Relaxed structures from a DFT study of SiH2 adsorbed on bare α-Al2O3(0001)

They can include metastable forms and reference structures, such as a clean host or a free molecule. Learned potentials proposed many of the starting structures, and made any amorphous part.

A slab (Al56H2O84Si), relaxed in r2SCAN+rVV10 with the first 35 atoms held:
143
Lattice="12.5758 0 0 -6.2879 10.891 0 0 0 24" pbc="T T F"
Al 0.001 0 5
Al 8.085 1.556 5
Al 3.594 3.112 5
Al -0.897 4.668 5
Al 7.187 6.224 5
Al 2.696 7.78 5
Al -1.796 9.335 5
O 11.002 0.59 5.137
O 1.299 1.069 5.137
O 3.871 1.453 5.137
O 6.511 2.146 5.137
O 9.383 2.625 5.137
O -0.621 3.009 5.137
O 2.019 3.702 5.137
O 4.892 4.181 5.137
O 7.464 4.565 5.137
O -2.472 5.258 5.137
O 0.401 5.737 5.137
O 2.972 6.121 5.137
O 5.612 6.814 5.137
O -4.091 7.293 5.137
O -1.519 7.677 5.137
O 1.121 8.369 5.137
O 3.994 8.848 5.137
O 6.565 9.233 5.137
O -3.37 9.925 5.137
O -0.498 10.404 5.137
O 2.074 10.789 5.137
Al 5.391 1.038 6.002
Al 0.899 2.594 6.002
Al 8.984 4.149 6.002
Al 4.492 5.705 6.002
Al 0.001 7.261 6.002
Al -4.49 8.817 6.002
Al 3.594 10.373 6.002
Al 2.694 0.52 6.283
Al 10.782 2.075 6.284
Al 6.29 3.632 6.284
Al 1.796 5.187 6.284
Al -2.694 6.741 6.282
Al 5.39 8.299 6.283
Al 0.9 9.854 6.283
O 4.277 0.063 7.286
O 6.791 0.562 7.281
O 9.595 0.934 7.28
O -0.212 1.618 7.281
O 2.302 2.117 7.281
O 5.1 2.488 7.286
O 7.867 3.173 7.282
O 10.38 3.676 7.274
O 0.617 4.047 7.282
O 3.377 4.732 7.281
O 5.892 5.228 7.281
O 8.693 5.602 7.28
O -1.112 6.286 7.28
O 1.404 6.786 7.281
O 4.204 7.157 7.283
O 6.972 7.84 7.281
O -3.088 8.338 7.279
O -0.285 8.714 7.281
O 2.482 9.398 7.281
O 4.997 9.895 7.28
O -4.776 10.266 7.278
Al 0.005 0.001 8.173
Al 8.088 1.556 8.175
Al 3.586 3.117 8.166
Al -0.898 4.665 8.169
Al 7.185 6.223 8.177
Al 2.697 7.781 8.178
Al -1.793 9.33 8.171
Al 5.39 1.038 8.58
Al 0.892 2.598 8.615
Al 8.983 4.152 8.582
Al 4.491 5.709 8.586
Al 0.004 7.258 8.584
Al -4.494 8.811 8.578
Al 3.6 10.374 8.582
O -0.633 3.233 9.448
O 8.378 0.106 9.474
O 11.184 0.482 9.469
O 1.132 0.97 9.471
O 3.865 1.66 9.491
O 6.678 2.03 9.482
O 9.198 2.535 9.476
O 2.206 3.575 9.494
O 4.707 4.087 9.473
O 7.473 4.773 9.477
O -2.306 5.151 9.476
O 0.219 5.645 9.475
O 2.984 6.323 9.485
O 5.787 6.704 9.478
O 8.3 7.2 9.478
O -1.505 7.887 9.476
O 1.298 8.257 9.479
O 3.814 8.756 9.478
O 6.585 9.443 9.479
O -3.193 9.806 9.466
O -0.679 10.315 9.481
Al 2.693 0.492 10.42
Al 10.797 2.086 10.464
Al 6.29 3.635 10.471
Al 1.785 5.169 10.492
Al -2.695 6.744 10.475
Al 5.396 8.31 10.475
Al 0.912 9.852 10.474
Al 3.59 3.128 10.736
Al -0.895 4.666 10.742
Al 0.01 0.036 10.756
Al 8.1 1.559 10.755
Al 7.184 6.228 10.758
Al 2.7 7.774 10.759
Al -1.788 9.334 10.754
O 6.986 0.445 11.623
O 9.617 1.145 11.616
O -0.388 1.56 11.585
O 5.103 2.692 11.605
O 7.685 3.082 11.619
O -2.014 3.567 11.628
O 0.61 4.243 11.604
O 3.195 4.63 11.634
O 6.062 5.116 11.62
O 8.704 5.812 11.624
O -1.298 6.196 11.614
O 1.578 6.67 11.628
O 4.221 7.368 11.626
O 6.789 7.754 11.624
O -2.917 8.238 11.62
O -0.272 8.922 11.623
O 2.308 9.305 11.62
O 5.184 9.799 11.619
O -4.752 10.492 11.611
O -2.195 10.881 11.594
Al 5.415 1.037 11.726
O 2.468 2.016 11.737
Al 8.984 4.153 11.761
Al 4.489 5.708 11.773
Al 0.002 7.26 11.767
Al -4.493 8.826 11.762
Al 3.605 10.378 11.764
Al 0.749 2.662 12.228
Si 2.5 1.885 13.538
H 2.781 0.485 13.947
H 3.699 2.655 13.977

A slab (Al56H2O84Si), relaxed in r2SCAN+rVV10 with the first 35 atoms held:
143
Lattice="12.5758 0 0 -6.2879 10.891 0 0 0 24" pbc="T T F"
Al 0.001 0 5
Al 8.085 1.556 5
Al 3.594 3.112 5
Al -0.897 4.668 5
Al 7.187 6.224 5
Al 2.696 7.78 5
Al -1.796 9.335 5
O 11.002 0.59 5.137
O 1.299 1.069 5.137
O 3.871 1.453 5.137
O 6.511 2.146 5.137
O 9.383 2.625 5.137
O -0.621 3.009 5.137
O 2.019 3.702 5.137
O 4.892 4.181 5.137
O 7.464 4.565 5.137
O -2.472 5.258 5.137
O 0.401 5.737 5.137
O 2.972 6.121 5.137
O 5.612 6.814 5.137
O -4.091 7.293 5.137
O -1.519 7.677 5.137
O 1.121 8.369 5.137
O 3.994 8.848 5.137
O 6.565 9.233 5.137
O -3.37 9.925 5.137
O -0.498 10.404 5.137
O 2.074 10.789 5.137
Al 5.391 1.038 6.002
Al 0.899 2.594 6.002
Al 8.984 4.149 6.002
Al 4.492 5.705 6.002
Al 0.001 7.261 6.002
Al -4.49 8.817 6.002
Al 3.594 10.373 6.002
Al 2.697 0.519 6.279
Al 10.78 2.075 6.287
Al 6.291 3.63 6.282
Al 1.795 5.187 6.283
Al -2.694 6.741 6.283
Al 5.389 8.299 6.283
Al 0.899 9.856 6.286
O 4.279 0.061 7.28
O 6.795 0.56 7.284
O 9.592 0.935 7.291
O -0.218 1.619 7.282
O 2.296 2.119 7.271
O 5.104 2.489 7.276
O 7.873 3.178 7.279
O 10.384 3.675 7.279
O 0.614 4.047 7.287
O 3.374 4.734 7.276
O 5.893 5.231 7.278
O 8.697 5.603 7.282
O -1.11 6.284 7.285
O 1.404 6.785 7.287
O 4.202 7.16 7.285
O 6.972 7.838 7.279
O -3.087 8.335 7.277
O -0.282 8.708 7.279
O 2.479 9.401 7.288
O 4.992 9.898 7.283
O -4.778 10.265 7.276
Al 3.59 3.112 8.142
Al 8.083 1.565 8.185
Al -0.9 4.665 8.179
Al 7.187 6.22 8.175
Al 2.694 7.785 8.183
Al -1.786 9.329 8.165
Al -6.287 10.89 8.169
Al 5.4 1.036 8.603
Al 0.889 2.601 8.605
Al 8.989 4.149 8.584
Al 4.49 5.713 8.58
Al 0.007 7.256 8.588
Al -4.498 8.805 8.57
Al 3.59 10.382 8.591
O 3.851 1.665 9.445
O 4.709 4.089 9.449
O -3.185 9.797 9.445
O 8.368 0.108 9.503
O 11.181 0.489 9.491
O 1.124 0.972 9.455
O 6.702 2.041 9.457
O 9.203 2.54 9.492
O -0.624 3.227 9.468
O 2.202 3.572 9.492
O 7.477 4.775 9.474
O -2.3 5.146 9.484
O 0.224 5.638 9.487
O 2.986 6.323 9.488
O 5.786 6.704 9.475
O 8.301 7.204 9.481
O -1.499 7.879 9.482
O 1.291 8.257 9.494
O 3.807 8.762 9.486
O 6.573 9.44 9.464
O -0.683 10.299 9.472
Al 2.701 0.479 10.348
Al 10.795 2.088 10.491
Al 6.296 3.624 10.454
Al 1.795 5.17 10.489
Al -2.686 6.741 10.476
Al 5.392 8.307 10.474
Al 0.883 9.877 10.502
Al 3.616 3.122 10.687
Al 0.009 0.032 10.752
Al 8.066 1.557 10.778
Al -0.881 4.655 10.761
Al 7.184 6.223 10.756
Al 2.69 7.785 10.765
Al -1.781 9.347 10.751
O 5.116 2.688 11.54
O -4.739 10.466 11.54
O 4.088 0.014 11.577
O 9.607 1.148 11.633
O -0.345 1.557 11.635
O 7.682 3.091 11.628
O -2.007 3.564 11.642
O 0.635 4.228 11.627
O 3.201 4.604 11.625
O 6.059 5.113 11.608
O 8.707 5.814 11.621
O -1.29 6.187 11.622
O 1.58 6.665 11.634
O 4.214 7.365 11.625
O 6.783 7.748 11.623
O -2.905 8.242 11.617
O -0.28 8.927 11.641
O 2.292 9.316 11.634
O 5.183 9.8 11.622
O 6.911 0.479 11.656
O 2.482 1.964 11.684
Al 8.989 4.154 11.748
Al -4.489 8.809 11.738
Al 4.485 5.702 11.757
Al 0.004 7.263 11.752
Al 3.6 10.378 11.758
Al 5.358 1.083 12.058
Al 0.878 2.632 12.155
Si 2.987 1.535 13.363
H 2.113 0.382 13.747
H 1.734 2.576 13.771

A slab (Al56H2O84Si), relaxed in r2SCAN+rVV10 with the first 35 atoms held:
143
Lattice="12.5758 0 0 -6.2879 10.891 0 0 0 24" pbc="T T F"
Al 0.001 0 5
Al 8.085 1.556 5
Al 3.594 3.112 5
Al -0.897 4.668 5
Al 7.187 6.224 5
Al 2.696 7.78 5
Al -1.796 9.335 5
O 11.002 0.59 5.137
O 1.299 1.069 5.137
O 3.871 1.453 5.137
O 6.511 2.146 5.137
O 9.383 2.625 5.137
O -0.621 3.009 5.137
O 2.019 3.702 5.137
O 4.892 4.181 5.137
O 7.464 4.565 5.137
O -2.472 5.258 5.137
O 0.401 5.737 5.137
O 2.972 6.121 5.137
O 5.612 6.814 5.137
O -4.091 7.293 5.137
O -1.519 7.677 5.137
O 1.121 8.369 5.137
O 3.994 8.848 5.137
O 6.565 9.233 5.137
O -3.37 9.925 5.137
O -0.498 10.404 5.137
O 2.074 10.789 5.137
Al 5.391 1.038 6.002
Al 0.899 2.594 6.002
Al 8.984 4.149 6.002
Al 4.492 5.705 6.002
Al 0.001 7.261 6.002
Al -4.49 8.817 6.002
Al 3.594 10.373 6.002
Al 2.699 0.514 6.28
Al 10.773 2.077 6.287
Al 6.296 3.63 6.281
Al 1.797 5.192 6.283
Al -2.693 6.742 6.283
Al 5.387 8.296 6.282
Al 0.898 9.857 6.288
O 4.275 0.067 7.273
O 6.798 0.561 7.278
O 9.595 0.934 7.287
O -0.206 1.611 7.293
O 2.297 2.13 7.284
O 5.116 2.487 7.266
O 7.882 3.18 7.274
O 10.403 3.672 7.29
O 0.614 4.044 7.294
O 3.356 4.716 7.294
O 5.887 5.231 7.276
O 8.7 5.602 7.279
O -1.111 6.287 7.278
O 1.403 6.784 7.281
O 4.195 7.154 7.282
O 6.968 7.846 7.28
O -3.093 8.341 7.267
O -0.284 8.706 7.27
O 2.477 9.4 7.287
O 4.985 9.888 7.275
O -4.791 10.289 7.291
Al 3.635 3.091 8.145
Al 8.085 1.567 8.191
Al -0.896 4.691 8.195
Al 7.186 6.219 8.171
Al 2.686 7.784 8.185
Al -1.788 9.334 8.157
Al 6.25 10.868 8.175
Al 0.892 2.599 8.521
Al 5.412 1.026 8.62
Al 8.991 4.145 8.591
Al 4.48 5.719 8.587
Al 0.007 7.271 8.594
Al -4.495 8.81 8.575
Al 3.57 10.379 8.599
O 3.852 1.682 9.434
O 6.71 2.049 9.443
O 4.685 4.089 9.434
O -3.196 9.8 9.424
O -0.671 10.277 9.435
O 8.359 0.111 9.504
O 11.183 0.476 9.468
O 9.207 2.534 9.483
O -0.569 3.197 9.515
O 7.472 4.779 9.465
O -2.286 5.143 9.48
O 0.218 5.652 9.48
O 2.97 6.327 9.486
O 5.783 6.714 9.47
O 8.299 7.199 9.466
O -1.511 7.879 9.468
O 1.296 8.265 9.49
O 3.807 8.76 9.482
O 6.581 9.471 9.471
O 1.157 1.077 9.575
O 2.108 3.514 9.628
Al 2.761 0.462 10.397
Al 10.757 2.07 10.509
Al 6.305 3.623 10.458
Al 1.788 5.219 10.535
Al -2.691 6.751 10.47
Al 5.386 8.31 10.476
Al 0.868 9.895 10.518
Al 3.665 3.133 10.726
Al 7.187 6.234 10.747
Al -1.77 9.336 10.73
Al -0.003 0.011 10.789
Al 8.028 1.55 10.796
Al -0.895 4.684 10.797
Al 2.686 7.805 10.764
Al 0.93 2.612 11.226
O 5.16 2.677 11.517
O -2.159 10.882 11.487
O 9.58 1.143 11.639
O -0.378 1.554 11.59
O 7.687 3.101 11.626
O -2.028 3.571 11.624
O 0.63 4.256 11.618
O 3.225 4.643 11.609
O 6.065 5.127 11.603
O 8.706 5.821 11.613
O -1.301 6.211 11.635
O 4.213 7.379 11.625
O 6.793 7.767 11.611
O -2.91 8.243 11.601
O -0.281 8.92 11.636
O 2.285 9.325 11.64
O 5.163 9.793 11.632
O -4.734 10.483 11.583
O 6.868 0.486 11.657
O 1.58 6.695 11.654
O 2.538 2.026 11.781
Al 8.982 4.164 11.788
Al 4.502 5.725 11.802
Al 0 7.269 11.812
Al -4.479 8.827 11.785
Al 3.588 10.383 11.809
Al 5.304 1.077 12.205
Si 3.226 1.695 13.441
H 2.236 0.735 14.01
H 2.909 2.995 14.109

A slab (Al56H2O84Si), relaxed in r2SCAN+rVV10 with the first 35 atoms held:
143
Lattice="12.5758 0 0 -6.2879 10.891 0 0 0 24" pbc="T T F"
Al 0.001 0 5
Al 8.085 1.556 5
Al 3.594 3.112 5
Al -0.897 4.668 5
Al 7.187 6.224 5
Al 2.696 7.78 5
Al -1.796 9.335 5
O 11.002 0.59 5.137
O 1.299 1.069 5.137
O 3.871 1.453 5.137
O 6.511 2.146 5.137
O 9.383 2.625 5.137
O -0.621 3.009 5.137
O 2.019 3.702 5.137
O 4.892 4.181 5.137
O 7.464 4.565 5.137
O -2.472 5.258 5.137
O 0.401 5.737 5.137
O 2.972 6.121 5.137
O 5.612 6.814 5.137
O -4.091 7.293 5.137
O -1.519 7.677 5.137
O 1.121 8.369 5.137
O 3.994 8.848 5.137
O 6.565 9.233 5.137
O -3.37 9.925 5.137
O -0.498 10.404 5.137
O 2.074 10.789 5.137
Al 5.391 1.038 6.002
Al 0.899 2.594 6.002
Al 8.984 4.149 6.002
Al 4.492 5.705 6.002
Al 0.001 7.261 6.002
Al -4.49 8.817 6.002
Al 3.594 10.373 6.002
Al 2.696 0.519 6.28
Al 10.78 2.075 6.287
Al 6.29 3.631 6.283
Al 1.795 5.188 6.283
Al -2.693 6.741 6.282
Al 5.39 8.299 6.283
Al 0.9 9.855 6.285
O 4.276 0.063 7.28
O 6.794 0.562 7.282
O 9.592 0.935 7.289
O -0.214 1.619 7.285
O 2.297 2.117 7.272
O 5.103 2.489 7.277
O 7.87 3.177 7.281
O 10.382 3.673 7.279
O 0.613 4.047 7.285
O 3.378 4.734 7.277
O 5.893 5.232 7.281
O 8.696 5.602 7.281
O -1.111 6.282 7.284
O 1.403 6.785 7.284
O 4.205 7.161 7.283
O 6.971 7.841 7.283
O -3.088 8.335 7.275
O -0.284 8.707 7.275
O 2.48 9.4 7.286
O 4.996 9.897 7.284
O -4.78 10.267 7.278
Al 3.589 3.112 8.141
Al 0.003 0.001 8.173
Al 8.081 1.563 8.184
Al -0.901 4.663 8.18
Al 7.188 6.22 8.178
Al 2.695 7.783 8.18
Al -1.787 9.33 8.16
Al 5.395 1.034 8.601
Al 0.893 2.603 8.608
Al 8.985 4.15 8.585
Al 4.492 5.714 8.583
Al 0.007 7.255 8.586
Al -4.495 8.805 8.572
Al 3.591 10.382 8.588
O -3.197 9.798 9.447
O 8.366 0.109 9.495
O 11.184 0.485 9.481
O 1.135 0.98 9.478
O 3.854 1.673 9.458
O 6.688 2.039 9.472
O 9.196 2.538 9.489
O -0.625 3.227 9.466
O 2.204 3.584 9.478
O 4.722 4.084 9.455
O 7.476 4.773 9.481
O -2.301 5.144 9.484
O 0.222 5.637 9.489
O 2.984 6.335 9.477
O 5.785 6.706 9.483
O 8.3 7.197 9.476
O -1.504 7.876 9.476
O 1.293 8.258 9.486
O 3.811 8.767 9.485
O 6.588 9.448 9.483
O -0.678 10.291 9.453
Al 2.714 0.487 10.382
Al 10.787 2.084 10.478
Al 6.294 3.625 10.472
Al 1.793 5.176 10.485
Al -2.69 6.738 10.476
Al 5.394 8.314 10.478
Al 0.885 9.868 10.488
Al 3.615 3.148 10.681
Al -1.783 9.333 10.733
Al 0.015 0.031 10.759
Al 8.063 1.554 10.775
Al -0.881 4.652 10.765
Al 7.188 6.23 10.76
Al 2.69 7.786 10.76
O -2.195 10.881 11.53
O 6.915 0.467 11.646
O 9.601 1.144 11.626
O -0.377 1.55 11.614
O 5.089 2.681 11.603
O 7.676 3.085 11.633
O -2.014 3.56 11.638
O 0.633 4.217 11.637
O 3.215 4.652 11.577
O 6.064 5.117 11.62
O 8.707 5.811 11.624
O -1.291 6.185 11.624
O 1.577 6.669 11.63
O 4.216 7.383 11.629
O 6.795 7.763 11.622
O -2.914 8.239 11.608
O -0.282 8.922 11.63
O 2.291 9.315 11.627
O 5.184 9.804 11.624
O -4.737 10.511 11.613
O 2.505 2.072 11.721
Al 8.984 4.15 11.747
Al -4.485 8.839 11.749
Al 4.498 5.726 11.77
Al 0.001 7.262 11.762
Al 3.6 10.377 11.755
Al 5.348 1.039 12.003
Al 0.846 2.603 12.144
Si 3.009 1.958 13.463
H 1.399 1.922 13.764
H 3.003 3.433 13.779

A slab (Al56H2O84Si), relaxed in r2SCAN+rVV10 with the first 35 atoms held:
143
Lattice="12.5758 0 0 -6.2879 10.891 0 0 0 24" pbc="T T F"
Al 0.001 0 5
Al 8.085 1.556 5
Al 3.594 3.112 5
Al -0.897 4.668 5
Al 7.187 6.224 5
Al 2.696 7.78 5
Al -1.796 9.335 5
O 11.002 0.59 5.137
O 1.299 1.069 5.137
O 3.871 1.453 5.137
O 6.511 2.146 5.137
O 9.383 2.625 5.137
O -0.621 3.009 5.137
O 2.019 3.702 5.137
O 4.892 4.181 5.137
O 7.464 4.565 5.137
O -2.472 5.258 5.137
O 0.401 5.737 5.137
O 2.972 6.121 5.137
O 5.612 6.814 5.137
O -4.091 7.293 5.137
O -1.519 7.677 5.137
O 1.121 8.369 5.137
O 3.994 8.848 5.137
O 6.565 9.233 5.137
O -3.37 9.925 5.137
O -0.498 10.404 5.137
O 2.074 10.789 5.137
Al 5.391 1.038 6.002
Al 0.899 2.594 6.002
Al 8.984 4.149 6.002
Al 4.492 5.705 6.002
Al 0.001 7.261 6.002
Al -4.49 8.817 6.002
Al 3.594 10.373 6.002
Al 2.685 0.521 6.275
Al 10.783 2.077 6.288
Al 6.295 3.636 6.284
Al 1.795 5.191 6.286
Al -2.698 6.734 6.281
Al 5.391 8.297 6.287
Al 0.907 9.85 6.282
O 4.291 0.054 7.285
O 6.796 0.564 7.295
O 9.604 0.931 7.279
O -0.209 1.621 7.275
O 2.317 2.118 7.289
O 5.098 2.488 7.28
O 7.856 3.152 7.3
O 10.376 3.675 7.275
O 0.617 4.052 7.283
O 3.372 4.742 7.278
O 5.89 5.224 7.277
O 8.688 5.587 7.27
O -1.113 6.299 7.279
O 1.401 6.801 7.284
O 4.202 7.16 7.283
O 6.966 7.841 7.283
O -3.097 8.326 7.263
O -0.286 8.742 7.299
O 2.483 9.401 7.283
O 4.998 9.892 7.281
O -4.774 10.267 7.274
Al -1.828 9.297 8.147
Al 8.124 1.54 8.198
Al 3.59 3.153 8.178
Al -0.908 4.677 8.177
Al 7.186 6.21 8.179
Al 2.703 7.789 8.187
Al 6.283 10.888 8.17
Al 5.402 1.047 8.484
Al 0.881 2.62 8.61
Al 8.979 4.148 8.601
Al 4.494 5.722 8.601
Al 0.017 7.27 8.601
Al -4.517 8.779 8.608
Al 3.613 10.37 8.604
O 1.124 0.961 9.429
O -0.637 3.236 9.437
O 8.309 7.161 9.437
O -3.173 9.807 9.41
O 8.388 0.11 9.479
O 11.198 0.48 9.475
O 3.91 1.631 9.482
O 9.185 2.519 9.486
O 2.221 3.556 9.497
O 4.695 4.091 9.469
O 7.46 4.76 9.48
O -2.303 5.158 9.475
O 0.222 5.651 9.466
O 2.976 6.331 9.488
O 5.792 6.709 9.47
O -1.499 7.929 9.462
O 1.301 8.284 9.494
O 3.83 8.755 9.492
O 6.604 9.478 9.498
O 6.6 1.991 9.556
O -0.704 10.451 9.629
Al 2.67 0.485 10.181
Al 10.842 2.077 10.489
Al 6.277 3.663 10.517
Al 1.782 5.176 10.502
Al -2.718 6.757 10.488
Al 5.438 8.311 10.503
Al 0.952 9.855 10.549
Al 0.047 0.021 10.786
Al 8.148 1.554 10.816
Al 3.566 3.129 10.792
Al -0.882 4.667 10.75
Al 7.193 6.252 10.759
Al 2.719 7.775 10.769
Al -1.829 9.296 10.774
Al 5.482 1.044 11.101
O 4.044 0.065 11.593
O 7.002 0.448 11.627
O 9.666 1.133 11.644
O -0.315 1.563 11.567
O 5.09 2.657 11.572
O 7.702 3.094 11.623
O -2.007 3.565 11.624
O 0.634 4.225 11.569
O 6.063 5.134 11.633
O 8.704 5.812 11.631
O -1.295 6.207 11.604
O 1.575 6.685 11.634
O 4.235 7.368 11.638
O 6.828 7.782 11.572
O -2.977 8.252 11.577
O -0.293 8.923 11.635
O 2.421 1.928 11.691
O 3.194 4.638 11.656
O 2.345 9.302 11.654
O 5.228 9.803 11.655
O -4.621 10.481 11.701
Al 8.998 4.16 11.813
Al 4.492 5.713 11.84
Al 0.001 7.265 11.831
Al 3.647 10.369 11.846
Al 0.787 2.679 12.337
Al -4.493 8.691 12.346
Si 2.794 0.569 12.81
H 0.874 2.618 13.912
H -4.492 8.772 13.921
